Crystal record: CsRbAu2Br2F4 (Cm)

This crystal was derived from CsAuClF2 (C2/m; itself a constructed crystal) by replacing 50% of the Cs by Rb in an ordered pattern, then replacing Cl by Br.

Method
PBEsol: plane-wave DFT (our DFT code), gave the structure
HSE06: hybrid DFT (VASP), at the PBEsol geometry
PET-MAD-S 1.6: machine-learned potential, relaxed for itself

Computing times, on virtual CPUs of a shared AMD EPYC server
Method | k-points | One run
PBEsol (our DFT code) | 5×5×3 | 54 s on 1 CPU
r2SCAN (our DFT code) | 5×5×3 | 54 s on 1 CPU
HSE06 (VASP) | 3×3×2 | not given
HSEsol (VASP) | 3×3×2 | not given
PET-MAD-S 1.6 | n/a | under 1 s on 1 CPU
One run is the wall time to compute the 10-atom cell from scratch, at fixed geometry with those k-points, plus any analysis of its bands, orbitals and charges, which differs between methods. Semilocal runs correct the energies, forces and stresses of HSE06 (VASP) for a coarse k-mesh, and a single run's time leaves them out.

The formation energy's elemental references include the Br2 molecule. The HSE06 k-mesh is coarse, which can put its gap about 0.05 eV off.

Properties
Property | Method and value
Band gap (eV) | PBEsol gives 1.01, HSE06 gives 2.29
Formation energy (eV/atom) | PBEsol gives −1.476, PET-MAD-S 1.6 gives −1.656
Volume per atom (Å³) | PBEsol gives 27.38, PET-MAD-S 1.6 gives 26.94
Bulk modulus (GPa) | PBEsol gives 9, PET-MAD-S 1.6 gives 13

In PBEsol the gap is nearly direct; the valence edge is mainly Br p and Au d; the conduction edge is mainly F p and Au d. In VASP, PBEsol gives a band gap of 0.85 eV. Local-orbital WC in the program SIESTA disagrees on the volume per atom, giving 24.65 Å³. The hybrid HSE06 in our DFT code has no result, as it relaxes the parent to another structure.

Stability
At 0 K, PBEsol finds a vibration that is very soft or unstable.

Structure
The crystal is monoclinic (Cm). Its primitive cell in fractional coordinates:
a, b, c = 6.023, 6.023, 8.879 Å; α, β, γ = 107.9°, 107.9°, 65.98°
F 0.7922 0.3641 0.4183
F 0.2032 0.6261 0.5976
F 0.6261 0.2032 0.5976
F 0.3641 0.7922 0.4183
Br 0.2601 0.2601 0.119
Br 0.7551 0.7551 0.8607
Rb 0.2053 0.2053 0.6971
Cs 0.7897 0.7897 0.2937
Au 0.0075 0.0075 0.9901
Au 0.4967 0.4967 0.5076